Relaxed structures from a DFT study of S on O's site at the I2 stacking fault on (0001) in ZnO (P63mc)

They can include metastable forms and reference structures, such as a clean host or a free molecule. Learned potentials proposed many of the starting structures, and made any amorphous part.

A guest at one site (O119SZn120), relaxed in r2SCAN:
240
Lattice="9.7068 -5.6042 0 0 11.2085 0 -1.6178 -0.934 26.0828" pbc="T T T"
Zn 4.854 -2.801 0.007
Zn 8.089 -2.801 0.003
Zn 0 0 0.008
Zn 0.001 5.604 0.007
Zn 1.618 8.407 0.003
O 4.853 -2.801 1.979
O 8.089 -2.801 1.976
O 0 0.001 1.98
O 3.235 0.002 1.971
O 6.472 0.002 1.97
O 1.619 2.802 1.971
O 4.853 2.803 1.966
O 8.087 2.802 1.969
O 0 5.605 1.979
O 3.237 5.605 1.97
O 6.47 5.604 1.969
O 1.618 8.407 1.976
Zn 6.472 -3.738 2.599
Zn 1.619 -0.933 2.601
Zn 4.854 -0.931 2.598
Zn 8.087 -0.933 2.601
Zn 0.001 1.87 2.601
Zn 3.237 1.87 2.598
Zn 6.47 1.869 2.597
Zn 1.62 4.67 2.598
Zn 4.853 4.67 2.597
Zn 8.086 4.669 2.597
Zn -0.002 7.475 2.599
Zn 3.235 7.471 2.601
O 6.471 -3.736 4.571
O 1.617 -0.934 4.575
O 4.854 -0.933 4.572
O 8.089 -0.934 4.574
O 0 1.869 4.575
O 3.236 1.869 4.572
O 6.471 1.868 4.571
O 1.619 4.671 4.572
O 4.853 4.671 4.571
O 8.087 4.67 4.572
O -0.001 7.473 4.571
O 3.235 7.473 4.574
Zn 4.855 -2.802 5.198
Zn 8.087 -2.802 5.2
Zn -0.002 -0.001 5.198
Zn 3.236 0 5.197
Zn 6.472 0.001 5.199
Zn 1.618 2.803 5.197
Zn 4.854 2.803 5.197
Zn 8.09 2.802 5.199
Zn 0 5.606 5.198
Zn 3.236 5.606 5.2
Zn 6.471 5.606 5.199
Zn 1.616 8.406 5.2
O 4.856 -2.804 7.172
O 8.085 -2.804 7.173
O -0.004 -0.002 7.173
O 3.235 -0.002 7.172
O 6.474 -0.002 7.173
O 1.616 2.803 7.172
O 4.855 2.803 7.171
O 8.091 2.801 7.172
O 0 5.608 7.172
O 3.235 5.608 7.173
O 6.471 5.608 7.172
O 1.614 8.404 7.173
Zn 6.471 -3.736 7.811
Zn 1.615 -0.936 7.795
Zn 4.855 -0.936 7.795
Zn 8.094 -0.937 7.799
Zn -0.003 1.867 7.795
Zn 3.235 1.868 7.79
Zn 6.474 1.868 7.796
Zn 1.616 4.673 7.795
Zn 4.854 4.673 7.796
Zn 8.084 4.667 7.799
Zn -0.001 7.472 7.811
Zn 3.235 7.478 7.799
O 6.471 -3.737 9.786
O 1.612 -0.935 9.768
O 4.859 -0.936 9.769
O 8.104 -0.943 9.772
O -0.004 1.864 9.768
O 3.235 1.868 9.764
O 6.475 1.864 9.769
O 1.619 4.675 9.768
O 4.851 4.675 9.769
O 8.074 4.661 9.772
O 0 7.472 9.786
O 3.235 7.49 9.772
Zn 4.854 -2.797 10.417
Zn 8.093 -2.806 10.416
Zn -0.014 -0.008 10.383
Zn 3.235 -0.004 10.381
Zn 6.485 -0.008 10.384
Zn 1.614 2.804 10.381
Zn 4.856 2.804 10.382
Zn 8.085 2.798 10.417
Zn 0.005 5.602 10.417
Zn 3.235 5.62 10.384
Zn 6.466 5.602 10.417
Zn 1.616 8.411 10.416
O 4.854 -2.792 12.397
O 8.098 -2.809 12.397
O -0.029 -0.017 12.359
O 3.235 -0.004 12.36
O 6.5 -0.017 12.359
O 1.615 2.803 12.36
O 4.856 2.803 12.361
O 8.079 2.795 12.397
O 0.01 5.599 12.397
O 3.235 5.637 12.359
O 6.461 5.598 12.397
O 1.617 8.417 12.397
Zn 1.592 0.919 12.941
Zn 4.879 0.918 12.941
Zn 3.235 3.765 12.941
Zn 8.082 -4.679 13.026
Zn 3.235 -1.858 13.033
Zn 6.481 -1.871 13.026
Zn 8.096 0.926 13.026
Zn 0.009 3.73 13.033
Zn 6.462 3.73 13.033
Zn 1.621 6.547 13.026
Zn 4.85 6.547 13.026
Zn -0.01 9.338 13.026
O 1.578 0.91 14.913
O 4.893 0.91 14.913
O 3.236 3.781 14.913
O 8.084 -4.682 15.006
O 6.483 -1.868 15.006
O 3.236 -1.848 15.017
O 8.094 0.922 15.006
O 0.018 3.725 15.017
O 6.453 3.725 15.018
O 1.625 6.547 15.006
O 4.846 6.547 15.006
O -0.012 9.341 15.006
Zn 3.236 1.867 15.355
Zn 6.471 -3.737 15.628
Zn 1.605 -0.923 15.639
Zn 4.866 -0.924 15.639
Zn 8.104 -0.944 15.643
Zn 0.004 1.85 15.639
Zn 6.468 1.85 15.639
Zn 1.634 4.674 15.639
Zn 4.837 4.674 15.639
Zn 8.074 4.66 15.643
Zn 0 7.471 15.628
Zn 3.236 7.489 15.643
O 6.472 -3.737 17.603
O 1.565 -0.997 17.62
O 4.907 -0.997 17.62
O 8.116 -0.95 17.623
O -0.08 1.853 17.62
S 3.236 1.867 17.607
O 6.552 1.852 17.62
O 1.591 4.747 17.62
O 4.881 4.747 17.62
O 8.063 4.654 17.623
O 0 7.472 17.603
O 3.236 7.502 17.623
Zn 3.236 -1.833 18.248
Zn 0.031 3.717 18.248
Zn 6.441 3.717 18.248
Zn 8.034 -4.7 18.264
Zn 6.525 -1.902 18.264
Zn 8.145 0.904 18.264
Zn 1.616 6.6 18.264
Zn 4.856 6.6 18.264
Zn -0.053 9.306 18.264
Zn 1.407 0.811 18.351
Zn 5.065 0.811 18.351
Zn 3.236 3.98 18.351
O 8.079 -4.675 20.242
O 3.236 -1.862 20.233
O 6.482 -1.875 20.242
O 8.1 0.929 20.242
O 0.006 3.733 20.233
O 6.467 3.733 20.233
O 1.618 6.55 20.242
O 4.855 6.55 20.242
O -0.009 9.334 20.242
O 1.577 0.91 20.307
O 4.896 0.91 20.307
O 3.236 3.784 20.307
Zn 3.236 1.868 20.819
Zn 6.472 -3.736 20.884
Zn 1.614 -0.965 20.899
Zn 4.859 -0.965 20.899
Zn 8.095 -0.937 20.871
Zn -0.028 1.879 20.899
Zn 6.501 1.879 20.899
Zn 1.594 4.689 20.898
Zn 4.879 4.689 20.899
Zn 8.084 4.667 20.871
Zn 0.001 7.472 20.884
Zn 3.236 7.479 20.871
O 8.09 -0.934 22.847
O 3.236 1.868 22.816
O 8.089 4.67 22.847
O 3.236 7.473 22.847
O 6.472 -3.736 22.856
O 1.617 -0.944 22.868
O 4.855 -0.944 22.868
O -0.009 1.873 22.868
O 6.481 1.873 22.868
O 1.61 4.676 22.868
O 4.862 4.676 22.868
O 0 7.473 22.856
Zn 8.085 -4.675 23.488
Zn 3.236 -1.873 23.493
Zn 6.478 -1.869 23.487
Zn 1.624 0.938 23.461
Zn 4.848 0.938 23.46
Zn 8.094 0.929 23.487
Zn -0.004 3.739 23.493
Zn 3.236 3.729 23.46
Zn 6.476 3.739 23.493
Zn 1.621 6.545 23.487
Zn 4.851 6.545 23.487
Zn -0.006 9.34 23.488
O 1.619 0.935 25.441
O 4.852 0.935 25.441
O 3.236 3.735 25.441
O 8.088 -4.672 25.46
O 3.236 -1.868 25.464
O 6.474 -1.868 25.459
O 8.091 0.932 25.46
O -0.001 3.737 25.464
O 6.473 3.737 25.463
O 1.619 6.541 25.459
O 4.853 6.541 25.46
O -0.002 9.341 25.46
Zn 1.617 -0.929 26.078
Zn 4.855 -0.929 26.078
Zn 0.004 1.865 26.078
Zn 3.236 1.869 26.073
Zn 6.468 1.865 26.077
Zn 1.623 4.67 26.078
Zn 4.849 4.669 26.077

A guest at one site (O119SZn120), relaxed in r2SCAN:
240
Lattice="9.7068 -5.6042 0 0 11.2085 0 -1.6178 -0.934 26.0828" pbc="T T T"
S 0 0.001 1.946
O 6.472 0.001 1.948
O 3.236 5.605 1.948
O 4.879 -2.816 1.965
O 8.061 -2.725 1.965
O 3.317 -0.013 1.965
O 8.037 2.74 1.965
O 4.828 2.788 1.965
O 1.647 2.88 1.965
O 0 5.634 1.965
O 6.391 5.591 1.965
O 1.671 8.344 1.965
Zn 6.501 -3.753 2.593
Zn 4.909 -0.963 2.608
Zn 8.087 -0.871 2.608
Zn 6.419 1.835 2.608
Zn 3.207 1.852 2.593
Zn 4.799 4.642 2.608
Zn 1.621 4.733 2.608
Zn 3.289 7.44 2.608
Zn 0.001 7.507 2.593
Zn 1.828 -1.055 2.694
Zn 0.001 2.111 2.694
Zn 7.879 4.549 2.694
O 6.477 -3.738 4.577
O 4.865 -0.939 4.586
O 8.089 -0.922 4.586
O 3.232 1.866 4.577
O 6.462 1.862 4.586
O 1.619 4.683 4.586
O 4.844 4.666 4.586
O 0.001 7.479 4.577
O 3.246 7.467 4.586
O 1.66 -0.957 4.65
O 0.001 1.917 4.65
O 8.048 4.647 4.65
Zn 4.859 -2.805 5.216
Zn 8.066 -2.782 5.243
Zn 0.001 0.001 5.164
Zn 3.265 0.012 5.243
Zn 6.472 0.001 5.229
Zn 1.643 2.822 5.243
Zn 4.849 2.8 5.216
Zn 8.085 2.772 5.243
Zn 0.001 5.611 5.216
Zn 3.236 5.605 5.229
Zn 6.443 5.616 5.243
Zn 1.623 8.377 5.242
O 4.855 -2.802 7.192
O 8.081 -2.796 7.212
O 0 0 7.16
O 3.246 0.005 7.212
O 6.472 0.001 7.2
O 1.627 2.809 7.212
O 4.853 2.802 7.192
O 8.089 2.792 7.212
O 0.001 5.606 7.192
O 3.236 5.605 7.2
O 6.462 5.609 7.212
O 1.619 8.397 7.212
Zn 6.468 -3.733 7.837
Zn 1.612 -0.93 7.805
Zn 4.858 -0.939 7.832
Zn 8.092 -0.927 7.832
Zn 0.001 1.862 7.805
Zn 3.241 1.871 7.837
Zn 6.465 1.868 7.832
Zn 1.616 4.677 7.832
Zn 4.85 4.666 7.832
Zn 8.095 4.674 7.805
Zn 0 7.468 7.837
Zn 3.243 7.472 7.832
O 6.471 -3.736 9.808
O 1.617 -0.933 9.785
O 4.856 -0.936 9.804
O 8.091 -0.931 9.804
O 0.001 1.867 9.785
O 3.237 1.869 9.807
O 6.469 1.868 9.804
O 1.617 4.673 9.804
O 4.853 4.669 9.804
O 8.091 4.671 9.785
O 0 7.472 9.808
O 3.239 7.473 9.804
Zn 4.855 -2.802 10.436
Zn 8.095 -2.803 10.424
Zn 0.001 0 10.418
Zn 3.233 -0.003 10.423
Zn 6.472 0 10.432
Zn 1.614 2.801 10.423
Zn 4.854 2.802 10.437
Zn 8.088 2.807 10.425
Zn 0 5.606 10.436
Zn 3.236 5.605 10.432
Zn 6.475 5.601 10.425
Zn 1.62 8.412 10.424
O 4.854 -2.803 12.413
O 8.091 -2.803 12.404
O 0 0 12.399
O 3.235 -0.001 12.403
O 6.472 0 12.41
O 1.617 2.802 12.403
O 4.854 2.802 12.413
O 8.089 2.804 12.405
O 0 5.606 12.413
O 3.236 5.605 12.41
O 6.473 5.603 12.405
O 1.618 8.409 12.404
Zn 8.09 -4.671 13.033
Zn 3.236 -1.867 13.035
Zn 6.475 -1.869 13.035
Zn 1.617 0.934 13.032
Zn 4.852 0.932 13.035
Zn 8.089 0.938 13.037
Zn 0.001 3.736 13.035
Zn 3.233 3.736 13.035
Zn 6.472 3.737 13.039
Zn 1.618 6.542 13.035
Zn 4.856 6.536 13.037
Zn 0 9.342 13.033
O 8.09 -4.671 15.013
O 3.235 -1.867 15.013
O 6.472 -1.869 15.013
O 1.617 0.933 15.011
O 4.854 0.933 15.013
O 8.089 0.936 15.016
O 0.001 3.736 15.013
O 3.235 3.737 15.013
O 6.472 3.737 15.017
O 1.617 6.54 15.013
O 4.855 6.537 15.016
O 0 9.342 15.013
Zn 6.473 -3.736 15.642
Zn 1.618 -0.934 15.641
Zn 4.854 -0.935 15.64
Zn 8.09 -0.934 15.638
Zn 0 1.868 15.641
Zn 3.235 1.868 15.637
Zn 6.47 1.868 15.643
Zn 1.618 4.672 15.64
Zn 4.853 4.669 15.643
Zn 8.09 4.671 15.645
Zn 0.001 7.474 15.642
Zn 3.236 7.473 15.638
O 6.473 -3.735 17.616
O 1.619 -0.935 17.616
O 4.854 -0.934 17.613
O 8.089 -0.935 17.61
O -0.001 1.869 17.616
O 3.237 1.869 17.61
O 6.469 1.868 17.617
O 1.618 4.671 17.613
O 4.852 4.669 17.617
O 8.089 4.67 17.62
O 0.002 7.473 17.617
O 3.235 7.473 17.61
Zn 8.09 -4.668 18.244
Zn 3.238 -1.87 18.241
Zn 6.472 -1.865 18.242
Zn 1.62 0.935 18.235
Zn 4.85 0.932 18.242
Zn 8.089 0.932 18.235
Zn 0 3.739 18.241
Zn 3.232 3.734 18.242
Zn 6.47 3.736 18.244
Zn 1.621 6.537 18.242
Zn 4.851 6.54 18.235
Zn 0.002 9.34 18.244
O 8.089 -4.666 20.221
O 3.242 -1.872 20.215
O 6.472 -1.86 20.215
O 1.623 0.937 20.207
O 4.846 0.931 20.215
O 8.089 0.929 20.207
O 0 3.744 20.215
O 3.229 3.732 20.215
O 6.468 3.735 20.221
O 1.625 6.535 20.215
O 4.849 6.541 20.207
O 0.004 9.339 20.221
Zn 6.462 -3.729 20.83
Zn 1.629 -0.929 20.83
Zn 0.01 1.875 20.83
Zn 6.47 1.857 20.83
Zn 4.843 4.675 20.83
Zn 8.089 4.67 20.836
Zn 0.001 7.461 20.83
Zn 4.854 -0.934 20.853
Zn 8.089 -0.933 20.854
Zn 3.235 1.868 20.854
Zn 1.618 4.671 20.853
Zn 3.237 7.472 20.854
O 6.452 -3.724 22.802
O 1.638 -0.922 22.802
O 4.854 -0.934 22.827
O 8.089 -0.934 22.828
O 6.471 1.845 22.802
O 0.02 1.88 22.802
O 3.236 1.868 22.829
O 1.618 4.671 22.827
O 4.833 4.682 22.802
O 8.089 4.671 22.819
O 0.001 7.45 22.802
O 3.236 7.473 22.828
Zn 8.089 -4.637 23.378
Zn 6.443 3.72 23.378
Zn 0.029 9.324 23.378
Zn 3.238 -1.869 23.459
Zn 6.471 -1.865 23.459
Zn 1.618 0.934 23.464
Zn 4.852 0.933 23.459
Zn 8.089 0.935 23.464
Zn 0.001 3.739 23.459
Zn 3.233 3.736 23.459
Zn 1.62 6.537 23.459
Zn 4.854 6.538 23.464
O 8.09 -4.621 25.345
O 6.429 3.712 25.345
O 0.043 9.317 25.345
O 3.24 -1.876 25.434
O 6.477 -1.86 25.433
O 1.603 0.926 25.443
O 4.845 0.935 25.434
O 8.09 0.953 25.443
O -0.004 3.745 25.434
O 3.232 3.729 25.434
O 1.628 6.539 25.434
O 4.869 6.53 25.443
Zn 8.089 4.671 25.775
Zn 3.248 -3.742 26.068
Zn 6.486 -3.732 26.068
Zn 1.614 -0.948 26.068
Zn 4.854 -0.933 26.056
Zn -0.014 1.872 26.068
Zn 3.225 1.862 26.068
Zn 6.461 1.879 26.068
Zn -1.617 4.684 26.068
Zn 1.618 4.671 26.056
Zn 4.858 4.656 26.068
Zn 0.011 7.484 26.068

A guest at one site (O119SZn120), relaxed in r2SCAN:
240
Lattice="9.7068 -5.6042 0 0 11.2085 0 -1.6178 -0.934 26.0828" pbc="T T T"
Zn 8.034 -2.773 0.002
Zn 9.654 0.033 0.002
Zn 8.144 2.832 0.002
Zn 6.524 5.638 0.002
Zn 1.616 8.344 0.002
Zn 4.856 8.344 0.002
Zn 3.235 -0.242 0.087
Zn 1.407 2.924 0.087
Zn 5.064 2.924 0.088
O 4.854 -2.814 1.98
O 8.078 -2.797 1.98
O 0.004 0.003 1.971
O 3.235 -0.048 2.044
O 6.466 0.003 1.971
O 1.576 2.826 2.044
O 4.895 2.826 2.044
O 8.099 2.808 1.98
O -0.01 5.611 1.98
O 3.235 5.599 1.971
O 6.481 5.611 1.98
O 1.617 8.395 1.98
Zn 6.471 -3.736 2.622
Zn 1.593 -0.953 2.636
Zn 4.877 -0.953 2.636
Zn 8.083 -0.931 2.61
Zn -0.029 1.857 2.636
Zn 3.235 1.868 2.557
Zn 6.499 1.857 2.636
Zn 1.613 4.701 2.636
Zn 4.858 4.701 2.636
Zn 8.094 4.674 2.61
Zn 0 7.473 2.622
Zn 3.235 7.466 2.61
O 6.471 -3.736 4.594
O 1.609 -0.94 4.605
O 4.862 -0.94 4.605
O 8.088 -0.933 4.585
O -0.01 1.864 4.605
O 3.235 1.868 4.554
O 6.48 1.864 4.605
O 1.617 4.681 4.605
O 4.854 4.681 4.605
O 8.09 4.671 4.585
O 0 7.473 4.594
O 3.235 7.472 4.585
Zn 4.851 -2.808 5.225
Zn 8.085 -2.797 5.225
Zn -0.004 -0.002 5.231
Zn 3.235 0.007 5.198
Zn 6.475 -0.002 5.231
Zn 1.623 2.799 5.198
Zn 4.847 2.799 5.198
Zn 8.093 2.808 5.225
Zn -0.007 5.605 5.225
Zn 3.235 5.609 5.231
Zn 6.478 5.606 5.225
Zn 1.62 8.401 5.225
O 4.852 -2.804 7.197
O 8.087 -2.8 7.198
O -0.001 0 7.201
O 3.235 0.002 7.178
O 6.472 0 7.201
O 1.619 2.801 7.178
O 4.851 2.801 7.178
O 8.09 2.805 7.197
O -0.003 5.605 7.197
O 3.235 5.605 7.201
O 6.474 5.605 7.197
O 1.618 8.405 7.198
Zn 6.471 -3.736 7.824
Zn 1.622 -0.932 7.816
Zn 4.848 -0.932 7.816
Zn 8.088 -0.934 7.828
Zn 0.003 1.871 7.816
Zn 3.235 1.868 7.811
Zn 6.467 1.872 7.815
Zn 1.616 4.665 7.816
Zn 4.854 4.666 7.815
Zn 8.089 4.671 7.828
Zn 0 7.472 7.824
Zn 3.235 7.472 7.828
O 6.471 -3.735 9.797
O 1.619 -0.933 9.791
O 4.851 -0.933 9.791
O 8.089 -0.934 9.799
O 0.001 1.869 9.791
O 3.235 1.868 9.786
O 6.47 1.87 9.79
O 1.618 4.668 9.791
O 4.854 4.669 9.79
O 8.089 4.671 9.8
O 0 7.472 9.797
O 3.235 7.472 9.799
Zn 4.853 -2.8 10.422
Zn 8.091 -2.803 10.422
Zn 0.002 0.001 10.422
Zn 3.235 0.002 10.422
Zn 6.469 0.002 10.418
Zn 1.619 2.801 10.422
Zn 4.852 2.801 10.418
Zn 8.088 2.801 10.422
Zn 0.002 5.603 10.422
Zn 3.236 5.602 10.418
Zn 6.469 5.604 10.422
Zn 1.617 8.409 10.422
O 4.852 -2.801 12.4
O 8.09 -2.803 12.4
O 0.001 0 12.402
O 3.235 0.001 12.401
O 6.47 0.001 12.398
O 1.618 2.801 12.401
O 4.852 2.801 12.397
O 8.089 2.801 12.4
O 0.001 5.603 12.4
O 3.236 5.603 12.398
O 6.47 5.605 12.4
O 1.617 8.408 12.4
Zn 8.088 -4.671 13.03
Zn 3.235 -1.867 13.03
Zn 6.472 -1.868 13.025
Zn 1.617 0.934 13.033
Zn 4.854 0.935 13.029
Zn 8.089 0.933 13.027
Zn 0 3.735 13.03
Zn 3.236 3.736 13.029
Zn 6.47 3.735 13.025
Zn 1.619 6.539 13.025
Zn 4.852 6.539 13.027
Zn -0.001 9.34 13.03
O 8.088 -4.669 15.009
O 3.235 -1.869 15.009
O 6.472 -1.869 15.002
O 1.618 0.934 15.013
O 4.854 0.935 15.008
O 8.089 0.933 15.005
O -0.001 3.736 15.009
O 3.237 3.736 15.009
O 6.47 3.735 15.002
O 1.618 6.539 15.002
O 4.853 6.538 15.005
O 0 9.339 15.009
Zn 6.468 -3.734 15.635
Zn 1.617 -0.936 15.638
Zn 4.856 -0.935 15.628
Zn 8.086 -0.933 15.635
Zn -0.002 1.868 15.638
Zn 3.237 1.869 15.637
Zn 6.474 1.87 15.635
Zn 1.618 4.673 15.628
Zn 4.856 4.672 15.635
Zn 8.086 4.668 15.629
Zn 0 7.468 15.635
Zn 3.235 7.469 15.635
O 6.465 -3.732 17.608
O 1.618 -0.938 17.615
O 4.858 -0.937 17.601
O 8.082 -0.931 17.608
O -0.003 1.87 17.615
O 3.239 1.87 17.614
O 6.478 1.872 17.608
O 1.618 4.675 17.601
O 4.86 4.673 17.608
O 8.084 4.667 17.601
O 0.001 7.464 17.608
O 3.235 7.464 17.608
Zn 8.078 -4.675 18.224
Zn 3.245 -1.875 18.224
Zn 6.47 -1.868 18.248
Zn 1.618 0.934 18.229
Zn 4.864 0.929 18.224
Zn 8.089 0.934 18.247
Zn -0.001 3.748 18.224
Zn 3.237 3.748 18.224
Zn 6.472 3.736 18.248
Zn 1.618 6.537 18.248
Zn 4.853 6.538 18.247
Zn -0.01 9.333 18.224
O 8.069 -4.682 20.196
O 3.256 -1.88 20.196
O 6.471 -1.868 20.222
O 1.618 0.934 20.212
O 4.874 0.922 20.196
O 8.089 0.934 20.22
O 6.471 3.736 20.222
O 0 3.759 20.196
O 3.236 3.759 20.196
O 1.618 6.538 20.222
O 4.853 6.538 20.22
O -0.02 9.328 20.196
Zn 1.618 -0.967 20.771
Zn -0.028 1.884 20.771
Zn 3.264 1.884 20.771
Zn 6.469 -3.735 20.853
Zn 4.853 -0.934 20.857
Zn 8.087 -0.933 20.853
Zn 6.474 1.869 20.853
Zn 1.618 4.669 20.857
Zn 4.856 4.672 20.853
Zn 8.09 4.67 20.857
Zn 0 7.469 20.853
Zn 3.236 7.469 20.853
O 1.618 -0.983 22.738
O -0.043 1.892 22.738
O 3.278 1.892 22.738
O 6.467 -3.728 22.827
O 4.838 -0.925 22.836
O 8.08 -0.935 22.827
O 6.475 1.876 22.827
O 1.618 4.652 22.836
O 4.862 4.67 22.827
O 8.104 4.679 22.836
O 0.005 7.464 22.827
O 3.231 7.464 22.827
Zn 1.618 0.934 23.167
Zn 8.089 0.934 23.45
Zn 4.853 6.538 23.45
Zn 8.093 -4.656 23.461
Zn 3.221 -1.872 23.461
Zn 6.46 -1.862 23.461
Zn 4.849 0.948 23.461
Zn -0.011 3.725 23.461
Zn 3.246 3.725 23.461
Zn 6.483 3.743 23.461
Zn 1.618 6.525 23.461
Zn 0.014 9.337 23.461
O 8.008 -4.656 25.441
O 3.264 -1.945 25.441
O 6.446 -1.853 25.442
S 1.618 0.935 25.421
O 4.934 0.948 25.441
O 8.089 0.934 25.425
O -0.052 3.799 25.441
O 3.288 3.799 25.441
O 6.496 3.751 25.442
O 1.618 6.509 25.442
O 4.853 6.538 25.425
O -0.028 9.264 25.441
Zn -1.589 -0.917 26.07
Zn 4.824 -0.917 26.07
Zn 1.618 4.636 26.07
